Relaxed surfaces of Ag3Mg2BiO6 (R-3c)

Miller indices refer to the conventional cell with roughly a = 5.5 Å, c = 37.5 Å. A slab's termination, or an adsorbate's site, needn't be the most stable one. Unless it was free, the lattice is the bulk crystal's, which may come from another functional.

A (11-20) slab (24 Ag, 8 Bi, 16 Mg and 48 O atoms), relaxed in r2SCAN:
96
Lattice="9.4708 0 0 3.1569 12.549 0 0 0 24.4959" pbc="T T F"
O 3.139 1.054 7.225
O 3.175 5.221 7.225
O 6.334 1.111 7.253
O 9.481 1.054 7.297
Ag 3.157 3.137 7.261
Ag 9.5 3.07 7.307
Ag 6.284 3.205 7.307
O 6.304 5.22 7.297
O 9.45 5.163 7.253
Bi 4.744 0.145 8.146
Mg 1.528 0.212 8.149
Mg 7.948 0.241 8.146
Mg 7.836 6.034 8.146
Bi 1.569 6.13 8.146
Mg 4.786 6.063 8.149
O 3.16 7.324 8.941
O 9.451 7.321 8.932
O 6.311 11.499 8.941
O 9.49 11.503 8.932
O 6.311 7.334 9.024
O 3.16 11.49 9.024
Ag 3.137 9.403 9.13
Ag 6.334 9.42 9.13
Ag 9.471 9.412 9.093
O 1.606 1.044 10.028
O 4.733 1.047 10.005
O 7.871 1.047 10.028
Ag 1.574 3.13 10.002
Ag 4.74 3.144 10.002
Ag 7.892 3.137 9.983
O 1.581 5.227 10.005
O 4.708 5.231 10.028
O 7.914 5.228 10.028
Mg 3.154 6.294 10.878
Bi 6.315 6.306 10.878
Mg 9.47 6.288 10.88
Bi 3.156 12.518 10.878
Mg 6.317 12.529 10.878
Mg 9.472 12.536 10.88
O 4.723 7.338 11.797
O 7.908 7.348 11.791
O 11.043 7.315 11.778
Ag 4.735 9.412 11.81
Ag 7.908 9.429 11.81
Ag 11.034 9.395 11.81
O 4.748 11.486 11.797
O 7.898 11.509 11.778
O 11.034 11.476 11.791
O 9.465 1.04 12.718
O 3.145 1.063 12.699
O 6.329 1.074 12.705
Ag 3.157 3.137 12.685
Ag 9.455 3.12 12.686
Ag 6.329 3.154 12.686
O 3.169 5.211 12.699
O 6.32 5.234 12.718
O 9.455 5.201 12.705
Mg 1.575 0.02 13.618
Bi 4.737 0.031 13.618
Mg 7.891 0.013 13.616
Bi 1.577 6.243 13.618
Mg 4.739 6.255 13.618
Mg 7.894 6.262 13.616
O 3.184 7.318 14.468
O 6.312 7.322 14.491
O 9.449 7.321 14.468
Ag 3.152 9.405 14.494
Ag 6.319 9.419 14.494
Ag 9.471 9.412 14.513
O 3.159 11.502 14.491
O 6.286 11.505 14.468
O 9.492 11.502 14.468
Ag 1.558 3.129 15.366
Ag 4.756 3.146 15.366
Ag 7.892 3.137 15.403
O 4.732 1.059 15.472
O 1.582 5.215 15.472
O 1.582 1.05 15.555
O 7.873 1.046 15.564
O 4.732 5.225 15.555
O 7.912 5.228 15.564
Mg 3.106 6.486 16.347
Mg 6.364 12.337 16.347
Bi 6.323 6.419 16.35
Mg 9.527 6.515 16.35
Mg 9.415 12.308 16.35
Bi 3.148 12.404 16.35
O 11.06 7.329 17.199
O 7.913 7.386 17.243
Ag 11.079 9.344 17.189
Ag 4.735 9.412 17.235
Ag 7.863 9.479 17.189
O 11.029 11.438 17.243
O 7.882 11.495 17.199
O 4.717 7.328 17.271
O 4.754 11.495 17.271

A (10-10) slab (42 Ag, 14 Bi, 28 Mg and 84 O atoms), relaxed in r2SCAN:
168
Lattice="5.468 0 0 0 37.647 0 0 0 23.9458" pbc="T T F"
O 4.471 1.021 7.192
Bi 2.736 6.314 7.154
O 4.314 17.728 7.235
O 0.997 19.844 7.192
Bi 2.732 25.138 7.154
O 1.154 36.551 7.235
O 1.024 11.541 7.339
O 4.282 13.646 7.343
O 4.444 30.365 7.339
O 1.186 32.47 7.343
O 4.54 5.086 7.419
Ag 4.3 15.646 7.43
Mg 2.668 18.812 7.394
O 0.928 23.909 7.419
Ag 1.168 34.469 7.43
Mg 2.8 37.635 7.394
Ag 4.529 3.083 7.454
O 0.942 7.576 7.48
Mg 2.666 12.575 7.473
Ag 0.939 21.906 7.454
O 4.526 26.399 7.48
Mg 2.802 31.399 7.473
Ag 0.982 9.568 7.575
Ag 4.486 28.391 7.575
O 1.868 1.122 8.75
Mg 5.387 12.588 8.677
Bi 5.394 18.811 8.679
O 3.6 19.946 8.75
Mg 0.081 31.412 8.677
Bi 0.074 37.635 8.679
Ag 1.843 3.208 8.795
O 1.819 5.27 8.751
Mg 0.003 6.3 8.76
O 3.661 7.341 8.764
Ag 3.634 9.395 8.844
O 1.743 17.724 8.778
Ag 3.625 22.031 8.795
O 3.649 24.093 8.751
Mg 5.465 25.124 8.76
O 1.807 26.165 8.764
Ag 1.834 28.218 8.844
O 3.725 36.548 8.778
O 3.626 11.46 8.902
O 1.711 13.625 8.934
Ag 1.742 15.67 8.914
O 1.842 30.284 8.902
O 3.757 32.448 8.934
Ag 3.726 34.494 8.914
Mg 2.801 0.015 10.344
O 4.623 1.049 10.295
O 4.486 17.784 10.312
Mg 2.667 18.838 10.344
O 0.845 19.872 10.295
O 0.982 36.608 10.312
Ag 4.592 3.14 10.376
O 4.553 5.226 10.398
Mg 2.736 6.287 10.354
O 0.914 7.34 10.413
Ag 4.481 15.689 10.413
Ag 0.876 21.964 10.376
O 0.915 24.049 10.398
Mg 2.732 25.11 10.354
O 4.554 26.164 10.413
Ag 0.987 34.513 10.413
Ag 0.891 9.413 10.464
O 0.853 11.488 10.491
Bi 2.672 12.535 10.482
O 4.485 13.597 10.485
Ag 4.577 28.237 10.464
O 4.615 30.312 10.491
Bi 2.795 31.358 10.482
O 0.983 32.421 10.485
Mg 0.063 0.005 11.89
O 1.883 1.079 11.88
Ag 1.856 3.151 11.932
O 1.758 17.764 11.884
Mg 5.405 18.828 11.89
O 3.585 19.902 11.88
Ag 3.612 21.975 11.932
O 3.71 36.588 11.884
O 1.842 5.213 11.965
Bi 0 6.275 11.973
O 3.626 7.336 11.981
Ag 3.612 9.398 12.014
Ag 1.755 15.686 11.973
O 3.626 24.036 11.965
Bi 0 25.098 11.973
O 1.842 26.16 11.981
Ag 1.856 28.221 12.014
Ag 3.713 34.51 11.973
O 3.585 11.47 12.066
Mg 5.405 12.544 12.056
O 1.758 13.608 12.062
O 1.883 30.294 12.066
Mg 0.063 31.368 12.056
O 3.71 32.432 12.062
Bi 2.795 0.014 13.464
O 4.615 1.061 13.455
Ag 4.577 3.136 13.482
O 4.554 5.209 13.533
O 0.915 7.323 13.548
Ag 4.481 15.683 13.533
O 4.485 17.775 13.461
Bi 2.672 18.838 13.464
O 0.853 19.884 13.455
Ag 0.891 21.959 13.482
O 0.914 24.032 13.533
O 4.553 26.147 13.548
Ag 0.987 34.507 13.533
O 0.983 36.599 13.461
Mg 2.732 6.262 13.592
Ag 0.876 9.409 13.57
Mg 2.667 12.534 13.602
O 4.486 13.588 13.634
Mg 2.736 25.086 13.592
Ag 4.592 28.232 13.57
Mg 2.801 31.358 13.602
O 0.982 32.412 13.634
O 0.845 11.5 13.651
O 4.623 30.324 13.651
O 1.842 1.089 15.044
Ag 1.742 15.702 15.031
O 1.711 17.748 15.012
O 3.626 19.912 15.044
Ag 3.726 34.526 15.031
O 3.757 36.572 15.012
Ag 1.834 3.154 15.101
Ag 3.634 21.978 15.101
O 1.807 5.208 15.182
Mg 5.465 6.249 15.186
O 3.649 7.279 15.195
Ag 3.625 9.341 15.15
O 3.6 11.427 15.196
O 1.743 13.648 15.168
O 3.661 24.031 15.182
Mg 0.003 25.072 15.186
O 1.819 26.103 15.195
Ag 1.843 28.165 15.15
O 1.868 30.25 15.196
O 3.725 32.472 15.168
Bi 5.394 12.561 15.267
Mg 5.387 18.784 15.269
Bi 0.074 31.385 15.267
Mg 0.081 37.608 15.269
Ag 4.486 2.981 16.371
Ag 0.982 21.805 16.371
O 4.526 4.973 16.466
O 0.928 7.463 16.527
Ag 0.939 9.466 16.491
Ag 4.3 15.727 16.516
Mg 2.666 18.797 16.473
O 0.942 23.797 16.466
O 4.54 26.287 16.527
Ag 4.529 28.29 16.491
Ag 1.168 34.55 16.516
Mg 2.802 37.621 16.473
O 4.444 1.008 16.606
Mg 2.668 12.561 16.552
O 4.282 17.726 16.602
O 1.024 19.831 16.606
Mg 2.8 31.384 16.552
O 1.186 36.55 16.602
O 4.314 13.645 16.711
O 1.154 32.468 16.711
Bi 2.732 6.235 16.792
O 0.997 11.528 16.754
Bi 2.736 25.058 16.792
O 4.471 30.352 16.754

A (10-11) slab (18 Ag, 6 Bi, 12 Mg and 36 O atoms), relaxed in r2SCAN with the first 28 atoms held:
72
Lattice="5.468 0 0 -2.734 12.6479 0 0 0 28.4257" pbc="T T F"
Ag 4.556 3.704 11.536
O 4.564 1.638 11.799
Bi 2.734 0.591 11.928
O -1.83 12.192 12.058
Ag -1.822 10.126 12.321
O 3.647 8.059 12.572
Mg 0 7.015 12.711
O 1.817 5.966 12.838
Ag 1.824 3.901 13.103
O 1.817 1.835 13.368
Mg 0 0.787 13.495
O 0.913 12.39 13.634
Ag 0.912 10.323 13.885
O 0.904 8.257 14.148
Bi 2.734 7.21 14.278
O -0.904 6.164 14.407
Ag 4.556 4.098 14.67
O 4.555 2.031 14.922
Mg 2.734 0.986 15.06
O -1.817 12.586 15.187
Ag -1.824 10.52 15.452
O -1.817 8.455 15.717
Mg 0 7.406 15.844
O 1.821 6.362 15.983
Ag 1.822 4.295 16.234
O 1.83 2.229 16.497
Bi 0 1.182 16.627
O 3.638 0.135 16.756
Bi 5.283 0.01 7.144
O 0.825 11.59 7.387
Ag 0.941 9.533 7.802
O 1.066 7.465 7.888
O -1.093 5.399 8.135
Mg 2.725 6.468 8.245
Ag 4.431 3.359 8.54
O 4.434 1.248 8.579
O -1.849 11.889 8.758
Mg 2.761 0.007 8.918
Ag -1.85 9.815 9.234
Bi -0.01 6.605 9.503
O 3.658 7.739 9.456
O 1.798 5.512 9.718
Ag 1.802 3.459 10.036
O 1.819 1.372 10.149
Mg -0.006 0.41 10.359
O 0.965 11.955 10.516
Ag 0.938 9.888 10.825
O 0.916 7.826 10.986
O -0.923 5.77 11.235
Mg 2.731 6.809 11.183
Ag 0.915 10.72 17.018
O 0.929 8.643 17.274
Mg 2.738 7.602 17.403
O -0.911 6.611 17.553
Ag -0.945 4.536 17.765
O 4.497 2.479 17.952
O 0.933 0.369 18.346
Mg 2.751 1.413 18.352
Ag -1.813 10.981 18.548
O -1.803 8.923 18.808
Bi 0.013 7.851 19.036
O 1.803 6.693 19.131
Ag 1.733 4.612 19.396
O 1.673 2.658 19.487
Mg -0.082 1.76 19.714
O 3.849 0.479 19.771
Ag 1.087 11.154 19.934
Mg 2.739 8.001 20.324
O 1.095 9.099 20.328
O -1.06 6.998 20.627
Ag -0.836 4.945 20.698
O -0.656 3.067 21.026

A (10-11) slab (18 Ag, 6 Bi, 12 Mg and 36 O atoms), relaxed in r2SCAN with the first 28 atoms held:
72
Lattice="5.468 0 0 -2.734 12.6479 0 0 0 28.4257" pbc="T T F"
Ag 4.556 3.704 11.536
O 4.564 1.638 11.799
Bi 2.734 0.591 11.928
O -1.83 12.192 12.058
Ag -1.822 10.126 12.321
O 3.647 8.059 12.572
Mg 0 7.015 12.711
O 1.817 5.966 12.838
Ag 1.824 3.901 13.103
O 1.817 1.835 13.368
Mg 0 0.787 13.495
O 0.913 12.39 13.634
Ag 0.912 10.323 13.885
O 0.904 8.257 14.148
Bi 2.734 7.21 14.278
O -0.904 6.164 14.407
Ag 4.556 4.098 14.67
O 4.555 2.031 14.922
Mg 2.734 0.986 15.06
O -1.817 12.586 15.187
Ag -1.824 10.52 15.452
O -1.817 8.455 15.717
Mg 0 7.406 15.844
O 1.821 6.362 15.983
Ag 1.822 4.295 16.234
O 1.83 2.229 16.497
Bi 0 1.182 16.627
O 3.638 0.135 16.756
Bi 5.282 0.009 7.145
O 0.825 11.59 7.387
Ag 0.941 9.533 7.802
O 1.066 7.465 7.886
O -1.093 5.398 8.134
Mg 2.725 6.467 8.245
Ag 4.431 3.359 8.539
O 4.434 1.248 8.579
O -1.849 11.889 8.758
Mg 2.761 0.007 8.919
Ag -1.85 9.814 9.233
Bi -0.01 6.604 9.502
O 3.657 7.739 9.456
O 1.799 5.511 9.718
Ag 1.802 3.458 10.036
O 1.819 1.372 10.149
Mg -0.006 0.41 10.359
O 0.965 11.955 10.516
Ag 0.938 9.888 10.825
O 0.916 7.826 10.986
O -0.923 5.77 11.235
Mg 2.731 6.809 11.182
Ag 0.914 10.721 17.017
O 0.926 8.643 17.273
Mg 2.735 7.603 17.403
O -0.913 6.611 17.553
Ag -0.938 4.537 17.763
O 4.501 2.481 17.953
O 0.932 0.37 18.341
Mg 2.749 1.414 18.356
Ag -1.813 10.982 18.545
O -1.807 8.925 18.804
Bi 0.008 7.853 19.036
O 1.799 6.699 19.13
Ag 1.74 4.618 19.394
O 1.684 2.659 19.499
Mg -0.085 1.768 19.719
O 3.85 0.473 19.765
Ag 1.085 11.152 19.932
Mg 2.732 8.01 20.323
O 1.087 9.101 20.33
O -1.07 7.007 20.628
Ag -0.907 4.951 20.683
O 4.726 3.071 21.001

A (01-12) slab (18 Ag, 6 Bi, 12 Mg and 36 O atoms), relaxed in r2SCAN:
72
Lattice="5.468 0 0 0 12.94 0 0 0 28.237" pbc="T T F"
O 4.457 4.756 7.756
O 3.819 11.136 7.757
Ag 3.979 8.989 7.941
Mg 2.776 5.585 8.215
O 1.159 6.708 8.238
Mg 0.014 12.097 8.205
O 1.673 0.203 8.254
Ag 1.144 8.647 8.833
Ag 1.767 2.18 8.885
O 1.826 4.216 9.291
O 0.957 10.665 9.259
Bi 0.006 5.304 9.406
Bi 2.753 11.804 9.445
O 4.562 12.836 9.818
O 3.669 6.391 9.857
Ag 4.552 1.919 10.344
Ag 3.656 8.334 10.542
O 4.556 3.936 10.795
O 3.66 10.396 10.799
Mg 2.737 4.915 11.074
Mg 0.014 11.383 11.08
O 0.913 5.943 11.252
O 1.824 12.401 11.271
Ag 1.821 1.486 11.813
Ag 0.911 7.934 11.847
O 1.82 3.513 12.332
O 0.919 9.971 12.332
Mg 0.001 4.553 12.552
Mg 2.736 11.025 12.568
O 3.643 5.578 12.849
O 4.564 12.04 12.839
Ag 4.56 1.125 13.348
Ag 3.644 7.576 13.415
O 4.567 3.138 13.867
O 3.635 9.608 13.867
Bi 2.734 4.159 14.118
Bi 0 10.629 14.118
O 0.901 5.181 14.37
O 1.833 11.651 14.37
Ag 1.824 0.743 14.822
Ag 0.908 7.194 14.889
O 1.825 2.741 15.388
O 0.904 9.219 15.398
Mg 5.467 3.766 15.685
Mg 2.732 10.234 15.669
O 3.648 4.806 15.905
O 4.549 11.288 15.905
Ag 4.557 0.384 16.39
Ag 3.647 6.833 16.424
O 4.554 2.376 16.985
O 3.644 8.858 16.966
Mg 2.731 3.404 17.163
Mg 5.454 9.876 17.157
O 0.912 4.383 17.442
O 1.808 10.863 17.438
Ag 1.812 12.925 17.695
Ag 0.916 6.4 17.892
O 1.799 1.928 18.38
O 0.906 8.422 18.419
Bi 5.462 3.015 18.831
Bi 2.715 9.455 18.792
O 3.642 4.103 18.946
O 4.511 10.594 18.978
Ag 3.701 6.139 19.352
Ag 4.324 12.612 19.404
O 4.309 1.611 19.999
Mg 2.692 2.733 20.022
O 3.795 8.116 19.983
Mg 5.454 9.162 20.032
Ag 1.489 12.27 20.296
O 1.011 3.563 20.481
O 1.649 10.123 20.48
